Relaxed point defects in Ta2W4Mo3 (I4mm)

Each is one defect in a periodic cell, named by the atoms that it adds and removes. Nearby atoms may have rearranged, and its site needn't be the most stable one. Unless it was free, the lattice is the bulk crystal's, which may come from another functional.

Cu in place of one Ta atom (CuMo27Ta17W36), relaxed in r2SCAN:
81
Lattice="9.5498 0 0 -4.7749 -4.7749 14.3766 0 -19.0997 28.7533" pbc="T T T"
Cu 0 0 0
W 1.591 -1.591 4.76
W 4.775 -1.593 4.766
W 7.959 -1.591 4.76
Ta 0 -3.181 6.41
Ta 3.185 -3.185 6.416
Ta 6.365 -3.185 6.416
Mo 1.592 -4.775 8.055
Mo 4.775 -4.775 8.068
Mo 7.958 -4.775 8.055
W 0 -6.366 9.594
W 3.182 -6.368 9.592
W 6.368 -6.368 9.592
W -1.596 -4.775 11.21
W 1.596 -4.775 11.21
W 4.775 -4.775 11.238
Mo 0 -6.362 12.744
Mo 3.188 -6.362 12.738
Mo 6.362 -6.362 12.738
Ta -1.598 -7.952 14.385
Ta 1.598 -7.952 14.385
Ta 4.775 -7.928 14.384
Mo 0 -9.55 16.007
Mo 3.189 -9.55 16.004
Mo 6.361 -9.55 16.004
Mo -3.192 -6.357 16.004
Mo 0 -6.361 16.004
Mo 3.192 -6.357 16.004
W 1.588 -11.138 17.579
W 4.775 -11.146 17.566
W 7.962 -11.138 17.579
W -1.588 -7.962 17.579
W 1.588 -7.962 17.579
W 4.775 -7.954 17.566
W 0 -9.55 19.149
W 3.182 -9.55 19.142
W 6.368 -9.55 19.142
Ta -1.59 -11.14 20.793
Ta 1.59 -11.14 20.793
Ta 4.775 -11.143 20.787
Mo 0 -12.733 22.432
Mo 3.185 -12.735 22.425
Mo 6.365 -12.735 22.425
W -1.591 -14.325 23.97
W 1.591 -14.325 23.97
W 4.775 -14.325 23.966
W 0 -15.92 25.587
W 3.186 -15.914 25.576
W 6.364 -15.914 25.576
W -3.186 -12.736 25.576
W 0 -12.729 25.587
W 3.186 -12.736 25.576
Mo 1.587 -17.513 27.114
Mo 4.775 -17.513 27.121
Mo 7.963 -17.513 27.114
Mo -1.587 -14.325 27.121
Mo 1.587 -14.325 27.121
Mo 4.775 -14.325 27.118
Ta 3.153 -19.1 28.761
Ta 6.397 -19.1 28.761
Ta -3.177 -15.923 28.761
Ta 0 -15.946 28.761
Ta 3.177 -15.923 28.761
Mo -1.583 -17.517 30.381
Mo 1.583 -17.517 30.381
Mo 4.775 -17.514 30.381
W 0 -19.1 31.92
W 3.179 -19.1 31.943
W 6.371 -19.1 31.943
W -1.591 -17.508 33.514
W 1.591 -17.508 33.514
W 4.775 -17.507 33.519
Ta -3.181 -19.1 35.164
Ta 0 -19.1 35.153
Ta 3.181 -19.1 35.164
Mo -1.59 -20.69 36.802
Mo 1.59 -20.69 36.802
Mo 4.775 -20.691 36.808
W -3.182 -22.282 38.345
W 0 -22.283 38.347
W 3.182 -22.282 38.345

Cu in place of one W atom (CuMo27Ta18W35), relaxed in r2SCAN:
81
Lattice="9.5498 0 0 -4.7749 -4.7749 14.3766 0 -19.0997 28.7533" pbc="T T T"
W 1.595 -1.595 4.773
W 4.775 -1.608 4.762
W 7.955 -1.595 4.773
Ta 0 -3.183 6.408
Ta 3.195 -3.195 6.398
Ta 6.355 -3.195 6.398
Mo 1.597 -4.775 8.045
Mo 7.953 -4.775 8.045
Mo 4.775 -4.775 8.058
W 0 -3.183 9.585
W -1.592 -4.775 11.204
W 1.592 -4.775 11.204
W 4.775 -4.775 11.204
Mo 0 -6.367 12.738
Mo 3.184 -6.365 12.736
Mo 6.365 -6.365 12.736
Ta -1.592 -7.958 14.393
Ta 1.592 -7.958 14.393
Ta 4.775 -7.958 14.389
Mo 3.18 -9.55 16.013
Mo 6.369 -9.55 16.013
Mo -3.184 -6.366 16.007
Mo 0 -6.369 16.013
Mo 3.184 -6.366 16.007
Mo 0 -9.55 16.071
W 1.597 -11.147 17.572
W 4.775 -11.141 17.575
W 7.953 -11.147 17.572
W -1.597 -7.953 17.572
W 1.597 -7.953 17.572
W 4.775 -7.958 17.575
Cu 0 -9.55 19.116
W 3.167 -9.55 19.139
W 6.383 -9.55 19.139
Ta -1.58 -11.13 20.774
Ta 1.58 -11.13 20.774
Ta 4.775 -11.142 20.785
Mo 0 -12.728 22.422
Mo 3.185 -12.734 22.434
Mo 6.365 -12.734 22.434
W -1.592 -14.325 23.961
W 1.592 -14.325 23.961
W 4.775 -14.325 23.971
W -4.775 -11.142 23.961
W -1.593 -11.143 23.96
W 1.593 -11.143 23.96
W 0 -15.917 25.58
W 3.185 -15.915 25.584
W 6.365 -15.915 25.584
W -3.185 -12.734 25.584
W 0 -12.732 25.58
W 3.185 -12.734 25.584
Mo 1.59 -17.509 27.112
Mo 4.775 -17.507 27.114
Mo 7.959 -17.509 27.112
Mo -1.592 -14.325 27.114
Mo 1.592 -14.325 27.114
Mo 4.775 -14.325 27.126
Ta 0 -19.1 28.762
Ta 3.183 -19.1 28.765
Ta 6.367 -19.1 28.765
Ta -3.183 -15.917 28.769
Ta 0 -15.916 28.765
Ta 3.183 -15.917 28.769
Mo -1.591 -17.509 30.383
Mo 1.591 -17.509 30.383
Mo 4.775 -17.505 30.389
W 0 -19.1 31.954
W 3.183 -19.1 31.952
W 6.366 -19.1 31.952
W -1.595 -17.504 33.526
W 1.595 -17.504 33.526
W 4.775 -17.491 33.516
Ta -3.183 -19.1 35.162
Ta 0 -19.1 35.163
Ta 3.183 -19.1 35.162
Mo -1.59 -20.69 36.81
Mo 1.59 -20.69 36.81
Mo 4.775 -20.697 36.799
W -3.182 -22.282 38.337
W 3.182 -22.282 38.337

Cu in place of one Mo atom (CuMo26Ta18W36), relaxed in r2SCAN:
81
Lattice="9.5498 0 0 -4.7749 -4.7749 14.3766 0 -19.0997 28.7533" pbc="T T T"
W 1.594 -1.589 4.774
W 4.778 -1.592 4.767
W 7.962 -1.589 4.774
Ta 0.003 -3.181 6.408
Ta 3.187 -3.182 6.405
Ta 6.369 -3.182 6.405
Mo 4.778 -4.773 8.043
Mo 1.595 -4.773 8.053
Mo 7.961 -4.773 8.053
W 0.003 -6.366 9.588
W 3.188 -6.364 9.584
W 6.369 -6.364 9.584
W -3.181 -3.183 9.584
W 3.188 -3.183 9.584
W -1.589 -4.773 11.206
W 1.595 -4.773 11.206
W 4.778 -4.773 11.197
Mo 0.003 -6.37 12.746
Mo 3.189 -6.362 12.734
Mo 6.367 -6.362 12.733
Ta -1.581 -7.964 14.395
Ta 1.587 -7.964 14.395
Ta 4.778 -7.956 14.387
Cu 0.003 -9.548 16.039
Mo 3.168 -9.548 16.016
Mo 6.388 -9.548 16.016
Mo -3.177 -6.368 16.006
Mo 0.003 -6.383 16.016
Mo 3.184 -6.368 16.006
W 1.603 -11.148 17.582
W 4.778 -11.141 17.575
W 7.953 -11.148 17.582
W 4.778 -7.955 17.575
W -1.597 -7.949 17.582
W 1.603 -7.949 17.583
W 0.003 -9.548 19.088
W 3.184 -9.548 19.144
W 6.372 -9.548 19.144
Ta -1.588 -11.14 20.782
Ta 1.595 -11.14 20.782
Ta 4.778 -11.14 20.785
Mo 0.003 -12.731 22.43
Mo 3.187 -12.732 22.433
Mo 6.369 -12.732 22.433
W -1.59 -14.323 23.964
W 1.596 -14.323 23.964
W 4.778 -14.323 23.965
W 0.003 -15.915 25.583
W 3.185 -15.916 25.584
W 6.371 -15.916 25.584
W -3.179 -12.73 25.584
W 0.003 -12.731 25.583
W 3.185 -12.73 25.584
Mo 1.592 -17.509 27.11
Mo 4.778 -17.501 27.122
Mo 7.964 -17.509 27.11
Mo -1.594 -14.323 27.122
Mo 1.6 -14.323 27.122
Mo 4.778 -14.323 27.118
Ta 0.003 -19.098 28.762
Ta 3.186 -19.098 28.764
Ta 6.37 -19.098 28.764
Ta -3.187 -15.907 28.772
Ta 0.003 -15.915 28.764
Ta 3.194 -15.907 28.772
Mo -1.591 -17.504 30.383
Mo 1.598 -17.503 30.383
Mo 4.778 -17.488 30.392
W 0.003 -19.098 31.95
W 3.185 -19.098 31.952
W 6.371 -19.098 31.952
W -1.587 -17.507 33.527
W 1.594 -17.507 33.527
W 4.778 -17.504 33.52
Ta -3.18 -19.098 35.161
Ta 0.003 -19.098 35.165
Ta 3.186 -19.098 35.161
Mo -1.587 -20.689 36.809
Mo 1.594 -20.689 36.809
Mo 4.778 -20.69 36.806
W 0.003 -22.28 38.341
